Relaxed structures from a DFT study of EtOH adsorbed on bare NiAl(110)

They can include metastable forms and reference structures, such as a clean host or a free molecule. Learned potentials proposed many of the starting structures, and made any amorphous part.

A slab (Al32C2H6Ni32O), relaxed in r2SCAN+rVV10 with the first 32 atoms held:
73
Lattice="11.4299 0 0 -5.7149 8.0822 0 0 0 27" pbc="T T F"
Al 1.429 0 5
Al 4.286 0 5
Al 7.144 0 5
Al 10.001 0 5
Ni 0 2.021 5
Ni 2.857 2.021 5
Ni 5.715 2.021 5
Ni 8.572 2.021 5
Al -1.429 4.041 5
Al 1.429 4.041 5
Al 4.286 4.041 5
Al 7.144 4.041 5
Ni -2.857 6.062 5
Ni 0 6.062 5
Ni 2.857 6.062 5
Ni 5.715 6.062 5
Ni 0 0 7.021
Ni 2.857 0 7.021
Ni 5.715 0 7.021
Ni 8.572 0 7.021
Al -1.429 2.021 7.021
Al 1.429 2.021 7.021
Al 4.286 2.021 7.021
Al 7.144 2.021 7.021
Ni -2.857 4.041 7.021
Ni 0 4.041 7.021
Ni 2.857 4.041 7.021
Ni 5.715 4.041 7.021
Al -4.286 6.062 7.021
Al -1.429 6.062 7.021
Al 1.429 6.062 7.021
Al 4.286 6.062 7.021
Al 4.286 0.001 9.041
Al 10.001 0.004 9.042
Ni 0.001 2.023 9.009
Ni 2.856 2.021 9.008
Ni 5.717 2.02 9.012
Ni 8.57 2.023 9.01
Al -1.43 4.04 9.042
Al 1.426 4.044 9.035
Al 4.287 4.038 9.041
Al 7.146 4.043 9.035
Ni -2.857 6.061 9.01
Ni -0.003 6.061 9.009
Ni 2.876 6.063 9.043
Ni 5.699 6.063 9.043
Al -4.282 8.081 9.032
Al 1.424 8.08 9.031
Ni 0.012 0.004 10.925
Ni 2.857 0.003 10.945
Ni 5.714 0.003 10.945
Ni 8.56 0.004 10.927
Ni -0.002 4.036 10.946
Ni 2.854 4.04 10.933
Ni 5.719 4.039 10.936
Ni 8.572 4.037 10.945
Al 1.43 2.022 11.135
Al 4.285 2.026 11.135
Al 7.146 2.019 11.139
Al 9.998 2.01 11.141
Al -4.272 6.059 11.123
Al -1.43 6.061 11.133
Al 1.414 6.062 11.109
Al 4.296 6.052 11.304
O 4.251 6.306 13.284
H 3.806 7.162 13.402
H 3.048 4.675 13.732
H 5.455 4.028 13.917
C 3.772 5.309 14.253
C 4.952 4.522 14.751
H 3.264 5.854 15.049
H 5.67 5.167 15.259
H 4.61 3.755 15.448

A slab (Al32C2H6Ni32O), relaxed in r2SCAN+rVV10 with the first 32 atoms held:
73
Lattice="11.4299 0 0 -5.7149 8.0822 0 0 0 27" pbc="T T F"
Al 1.429 0 5
Al 4.286 0 5
Al 7.144 0 5
Al 10.001 0 5
Ni 0 2.021 5
Ni 2.857 2.021 5
Ni 5.715 2.021 5
Ni 8.572 2.021 5
Al -1.429 4.041 5
Al 1.429 4.041 5
Al 4.286 4.041 5
Al 7.144 4.041 5
Ni -2.857 6.062 5
Ni 0 6.062 5
Ni 2.857 6.062 5
Ni 5.715 6.062 5
Ni 0 0 7.021
Ni 2.857 0 7.021
Ni 5.715 0 7.021
Ni 8.572 0 7.021
Al -1.429 2.021 7.021
Al 1.429 2.021 7.021
Al 4.286 2.021 7.021
Al 7.144 2.021 7.021
Ni -2.857 4.041 7.021
Ni 0 4.041 7.021
Ni 2.857 4.041 7.021
Ni 5.715 4.041 7.021
Al -4.286 6.062 7.021
Al -1.429 6.062 7.021
Al 1.429 6.062 7.021
Al 4.286 6.062 7.021
Al 4.287 0.002 9.042
Al 10.001 0.004 9.04
Ni 0.001 2.021 9.011
Ni 2.856 2.021 9.01
Ni 5.717 2.018 9.009
Ni 8.57 2.023 9.009
Al -1.429 4.041 9.042
Al 1.425 4.044 9.033
Al 4.287 4.038 9.042
Al 7.148 4.044 9.031
Ni -2.856 6.064 9.009
Ni -0.002 6.062 9.008
Ni 2.875 6.062 9.042
Ni 5.698 6.061 9.044
Al -4.284 8.08 9.036
Al 1.426 8.081 9.033
Ni 0.003 0.003 10.935
Ni 2.86 0.006 10.946
Ni 5.715 0.005 10.945
Ni 8.566 0.003 10.93
Ni -0.002 4.038 10.947
Ni 2.849 4.04 10.929
Ni 5.728 4.038 10.925
Ni 8.571 4.041 10.944
Al 1.429 2.022 11.137
Al 4.287 2.031 11.14
Al 7.144 2.022 11.136
Al 9.998 2.016 11.135
Al -4.271 6.066 11.119
Al -1.429 6.064 11.133
Al 1.415 6.061 11.111
Al 4.29 6.07 11.305
O 4.314 5.888 13.276
H 3.838 5.099 13.575
H 4.939 7.729 13.819
H 2.459 7.778 13.929
C 4.393 6.92 14.306
C 3.025 7.356 14.762
H 5.002 6.517 15.117
H 2.459 6.522 15.182
H 8.841 0.037 15.536

A slab (Al32C2H6Ni32O), relaxed in r2SCAN+rVV10 with the first 32 atoms held:
73
Lattice="11.4299 0 0 -5.7149 8.0822 0 0 0 27" pbc="T T F"
Al 1.429 0 5
Al 4.286 0 5
Al 7.144 0 5
Al 10.001 0 5
Ni 0 2.021 5
Ni 2.857 2.021 5
Ni 5.715 2.021 5
Ni 8.572 2.021 5
Al -1.429 4.041 5
Al 1.429 4.041 5
Al 4.286 4.041 5
Al 7.144 4.041 5
Ni -2.857 6.062 5
Ni 0 6.062 5
Ni 2.857 6.062 5
Ni 5.715 6.062 5
Ni 0 0 7.021
Ni 2.857 0 7.021
Ni 5.715 0 7.021
Ni 8.572 0 7.021
Al -1.429 2.021 7.021
Al 1.429 2.021 7.021
Al 4.286 2.021 7.021
Al 7.144 2.021 7.021
Ni -2.857 4.041 7.021
Ni 0 4.041 7.021
Ni 2.857 4.041 7.021
Ni 5.715 4.041 7.021
Al -4.286 6.062 7.021
Al -1.429 6.062 7.021
Al 1.429 6.062 7.021
Al 4.286 6.062 7.021
Al 4.287 0.001 9.042
Al 10.001 0.004 9.041
Ni 0.001 2.023 9.009
Ni 2.856 2.02 9.009
Ni 5.718 2.019 9.013
Ni 8.57 2.022 9.011
Al -1.43 4.04 9.042
Al 1.426 4.044 9.034
Al 4.287 4.037 9.04
Al 7.146 4.043 9.034
Ni -2.857 6.061 9.01
Ni -0.002 6.061 9.009
Ni 2.876 6.063 9.043
Ni 5.699 6.063 9.043
Al -4.282 8.08 9.032
Al 1.424 8.08 9.032
Ni 0.012 0.004 10.923
Ni 2.857 0.002 10.945
Ni 5.714 0.002 10.946
Ni 8.56 0.004 10.928
Ni -0.001 4.036 10.946
Ni 2.853 4.038 10.93
Ni 5.72 4.037 10.933
Ni 8.573 4.037 10.944
Al 1.429 2.021 11.135
Al 4.286 2.025 11.136
Al 7.144 2.02 11.141
Al 9.999 2.01 11.141
Al -4.274 6.058 11.125
Al -1.429 6.061 11.133
Al 1.415 6.061 11.112
Al 4.293 6.049 11.295
O 4.293 6.296 13.269
H 3.95 7.191 13.432
H 4.21 4.394 13.956
H 2.698 5.291 14.155
C 3.785 5.35 14.259
C 4.218 5.769 15.64
H 5.304 5.822 15.704
H 3.801 6.742 15.908
H 3.861 5.041 16.37

A slab (Al32C2H6Ni32O), relaxed in rev-vdW-DF2 with the first 32 atoms held:
73
Lattice="11.5225 0 0 -5.7612 8.1476 0 0 0 27.2187" pbc="T T F"
Al 1.441 0 5.04
Al 4.321 0 5.04
Al 7.202 0 5.04
Al 10.082 0 5.04
Ni 0 2.037 5.04
Ni 2.88 2.037 5.04
Ni 5.761 2.037 5.04
Ni 8.641 2.037 5.04
Al -1.441 4.074 5.04
Al 1.441 4.074 5.04
Al 4.321 4.074 5.04
Al 7.202 4.074 5.04
Ni -2.88 6.111 5.04
Ni 0 6.111 5.04
Ni 2.88 6.111 5.04
Ni 5.761 6.111 5.04
Ni 0 0 7.078
Ni 2.88 0 7.078
Ni 5.761 0 7.078
Ni 8.641 0 7.078
Al -1.441 2.037 7.078
Al 1.441 2.037 7.078
Al 4.321 2.037 7.078
Al 7.202 2.037 7.078
Ni -2.88 4.074 7.078
Ni 0 4.074 7.078
Ni 2.88 4.074 7.078
Ni 5.761 4.074 7.078
Al -4.321 6.111 7.078
Al -1.441 6.111 7.078
Al 1.441 6.111 7.078
Al 4.321 6.111 7.078
Al 4.322 0.002 9.118
Al 10.081 0.003 9.114
Ni 0 2.038 9.076
Ni 2.881 2.035 9.077
Ni 5.763 2.038 9.081
Ni 8.64 2.037 9.083
Al -1.441 4.073 9.118
Al 1.435 4.076 9.108
Al 4.322 4.072 9.117
Al 7.206 4.075 9.108
Ni -2.877 6.111 9.078
Ni -0.001 6.112 9.079
Ni 2.894 6.11 9.11
Ni 5.746 6.111 9.108
Al -4.317 8.146 9.109
Al 1.437 8.147 9.111
Ni 0.004 0.004 11.021
Ni 2.881 0.005 11.04
Ni 5.759 0.005 11.04
Ni 8.641 0.003 11.028
Ni -2.878 4.071 11.04
Ni 0 4.073 11.04
Ni 2.871 4.069 11.017
Ni 5.769 4.071 11.023
Al 1.44 2.038 11.232
Al 4.323 2.047 11.242
Al 7.201 2.038 11.239
Al 10.083 2.033 11.237
Al -4.309 6.108 11.207
Al -1.44 6.112 11.235
Al 1.428 6.116 11.221
Al 4.316 6.12 11.396
O 4.299 5.916 13.395
H 4.792 5.112 13.665
H -5.263 7.738 14.023
H 3.761 7.79 13.964
C 4.289 6.949 14.437
C 5.687 7.33 14.869
H 6.233 6.467 15.281
H 3.677 6.565 15.266
H 5.63 8.1 15.654

A slab (Al32C2H6Ni32O), relaxed in vdW-DF2 with the first 32 atoms held:
73
Lattice="11.7522 0 0 -5.8761 8.3101 0 0 0 27.7614" pbc="T T F"
Al 1.469 0 5.141
Al 4.407 0 5.141
Al 7.346 0 5.141
Al 10.283 0 5.141
Ni 0 2.078 5.141
Ni 2.938 2.078 5.141
Ni 5.876 2.078 5.141
Ni 8.814 2.078 5.141
Al -1.469 4.155 5.141
Al 1.469 4.155 5.141
Al 4.407 4.155 5.141
Al 7.346 4.155 5.141
Ni -2.938 6.233 5.141
Ni 0 6.233 5.141
Ni 2.938 6.233 5.141
Ni 5.876 6.233 5.141
Ni 0 0 7.219
Ni 2.938 0 7.219
Ni 5.876 0 7.219
Ni 8.814 0 7.219
Al -1.469 2.078 7.219
Al 1.469 2.078 7.219
Al 4.407 2.078 7.219
Al 7.346 2.078 7.219
Ni -2.938 4.155 7.219
Ni 0 4.155 7.219
Ni 2.938 4.155 7.219
Ni 5.876 4.155 7.219
Al -4.407 6.233 7.219
Al -1.469 6.233 7.219
Al 1.469 6.233 7.219
Al 4.407 6.233 7.219
Ni 0 2.079 9.247
Ni 2.938 2.076 9.248
Ni -2.937 6.233 9.249
Al 1.472 -0.001 9.304
Al 4.408 0.002 9.312
Al 7.343 0 9.306
Al 10.281 0.002 9.305
Ni 5.878 2.079 9.252
Ni 8.812 2.077 9.253
Al -1.47 4.156 9.312
Al 1.465 4.157 9.304
Al 4.409 4.155 9.307
Al 7.348 4.157 9.305
Ni 0 6.234 9.251
Ni 2.949 6.231 9.272
Ni 5.864 6.234 9.27
Ni 2.938 0.005 11.28
Ni 5.876 0.005 11.28
Ni 8.823 0 11.268
Ni 11.747 0.001 11.26
Ni -2.937 4.154 11.28
Ni 0 4.155 11.28
Ni 2.939 4.154 11.257
Ni 5.871 4.158 11.267
Al -4.399 6.231 11.436
Al 1.461 6.237 11.448
Al -1.469 2.076 11.469
Al 1.468 2.079 11.461
Al 4.409 2.085 11.474
Al 7.345 2.079 11.467
Al -1.469 6.235 11.468
Al 4.401 6.243 11.672
O 4.383 6.066 13.73
H 4.815 5.246 14.039
H 3.809 7.934 14.333
H -5.44 7.917 14.459
C 4.333 7.105 14.805
C 5.726 7.498 15.279
H 3.715 6.697 15.606
H 6.263 6.64 15.692
H 5.639 8.252 16.065
